Relaxed structures from a DFT study of these cases:
- W in place of one Pd atom in the top plane of the Pd(100) surface
- W in place of one Pd atom 1.9 Å below the Pd(100) surface
- W in place of one Pd atom 3.9 Å below the Pd(100) surface

They can include metastable forms, forms that only their symmetry keeps from distorting, and reference structures, such as a clean host or a free molecule. Many lattices were held, and may come from another functional. Learned potentials proposed many of the starting structures, and made any amorphous part.

A slab (47 Pd and 1 W atoms), relaxed in rev-vdW-DF2 with the first 16 atoms held:
48
Lattice="7.8173 0 0 0 7.8173 0 0 0 23.3" pbc="T T F"
Pd 0 0 5.5
Pd 3.909 0 5.5
Pd 1.954 1.954 5.5
Pd 5.863 1.954 5.5
Pd 0 3.909 5.5
Pd 3.909 3.909 5.5
Pd 1.954 5.863 5.5
Pd 5.863 5.863 5.5
Pd 1.954 0 7.454
Pd 5.863 0 7.454
Pd 0 1.954 7.454
Pd 3.909 1.954 7.454
Pd 1.954 3.909 7.454
Pd 5.863 3.909 7.454
Pd 0 5.863 7.454
Pd 3.909 5.863 7.454
Pd 3.913 0 9.399
Pd 7.813 0 9.399
Pd 1.954 1.959 9.399
Pd 5.863 1.961 9.407
Pd 3.915 3.909 9.408
Pd 7.811 3.909 9.408
Pd 1.954 5.858 9.399
Pd 5.863 5.857 9.407
Pd 1.954 0 11.318
Pd 5.863 0 11.372
Pd 3.924 1.969 11.36
Pd 7.802 1.969 11.36
Pd 1.954 3.909 11.372
Pd 5.863 3.908 11.421
Pd 3.924 5.848 11.361
Pd 7.802 5.848 11.36
Pd 0.004 0 13.304
Pd 3.905 0 13.304
Pd 1.954 1.951 13.302
Pd 1.954 5.867 13.302
Pd 5.863 1.95 13.394
Pd 0.004 3.909 13.393
Pd 3.905 3.908 13.393
Pd 5.863 5.868 13.394
W 1.954 0 14.97
Pd 5.863 0 15.317
Pd 1.954 3.908 15.315
Pd 5.863 3.909 15.287
Pd 0.157 1.798 15.356
Pd 3.751 1.798 15.356
Pd 0.158 6.019 15.355
Pd 3.751 6.019 15.355

A slab (47 Pd and 1 W atoms), relaxed in rev-vdW-DF2 with the first 16 atoms held:
48
Lattice="7.8173 0 0 0 7.8173 0 0 0 23.3" pbc="T T F"
Pd 0 0 5.5
Pd 3.909 0 5.5
Pd 1.954 1.954 5.5
Pd 5.863 1.954 5.5
Pd 0 3.909 5.5
Pd 3.909 3.909 5.5
Pd 1.954 5.863 5.5
Pd 5.863 5.863 5.5
Pd 1.954 0 7.454
Pd 5.863 0 7.454
Pd 0 1.954 7.454
Pd 3.909 1.954 7.454
Pd 1.954 3.909 7.454
Pd 5.863 3.909 7.454
Pd 0 5.863 7.454
Pd 3.909 5.863 7.454
Pd 0 0 9.386
Pd 3.909 0 9.413
Pd 1.949 1.949 9.41
Pd 5.868 1.949 9.41
Pd 0 3.909 9.413
Pd 3.909 3.909 9.422
Pd 1.949 5.868 9.41
Pd 5.868 5.868 9.41
Pd 1.915 0.001 11.395
Pd 5.903 0 11.396
Pd 0 1.915 11.396
Pd 3.909 1.939 11.365
Pd 1.938 3.909 11.365
Pd 5.879 3.909 11.365
Pd 0 5.903 11.395
Pd 3.909 5.879 11.365
Pd 3.909 0 13.325
Pd 1.918 1.919 13.317
Pd 5.899 1.919 13.317
Pd 0 3.909 13.325
Pd 3.909 3.909 13.272
Pd 1.918 5.899 13.316
Pd 5.899 5.899 13.317
W 0 0 13.358
Pd 1.916 0.001 15.234
Pd 5.902 0 15.234
Pd 0 1.916 15.234
Pd 3.909 1.97 15.219
Pd 1.97 3.909 15.219
Pd 5.847 3.91 15.219
Pd 3.908 5.847 15.218
Pd 0.001 5.902 15.234

A slab (47 Pd and 1 W atoms), relaxed in rev-vdW-DF2 with the first 16 atoms held:
48
Lattice="7.8173 0 0 0 7.8173 0 0 0 23.3" pbc="T T F"
Pd 0 0 5.5
Pd 3.909 0 5.5
Pd 1.954 1.954 5.5
Pd 5.863 1.954 5.5
Pd 0 3.909 5.5
Pd 3.909 3.909 5.5
Pd 1.954 5.863 5.5
Pd 5.863 5.863 5.5
Pd 1.954 0 7.454
Pd 5.863 0 7.454
Pd 0 1.954 7.454
Pd 3.909 1.954 7.454
Pd 1.954 3.909 7.454
Pd 5.863 3.909 7.454
Pd 0 5.863 7.454
Pd 3.909 5.863 7.454
Pd 0.033 0 9.427
Pd 3.876 0 9.427
Pd 1.954 1.922 9.426
Pd 5.863 1.95 9.408
Pd 0.004 3.909 9.409
Pd 3.904 3.909 9.409
Pd 1.954 5.896 9.426
Pd 5.863 5.867 9.408
Pd 5.863 0 11.349
Pd 1.954 3.909 11.349
W 1.954 0 11.366
Pd 0.039 1.916 11.351
Pd 3.87 1.916 11.351
Pd 5.863 3.909 11.355
Pd 0.039 5.901 11.351
Pd 3.87 5.901 11.351
Pd 0.034 0 13.276
Pd 3.874 0 13.276
Pd 1.954 1.922 13.277
Pd 5.863 1.941 13.286
Pd 0.014 3.909 13.286
Pd 3.895 3.909 13.286
Pd 1.954 5.896 13.277
Pd 5.863 5.877 13.285
Pd 5.863 0 15.229
Pd 0.001 1.954 15.226
Pd 3.909 1.954 15.226
Pd 1.955 3.909 15.23
Pd 5.863 3.909 15.197
Pd 0.001 5.864 15.226
Pd 3.909 5.864 15.226
Pd 1.954 0.001 15.267
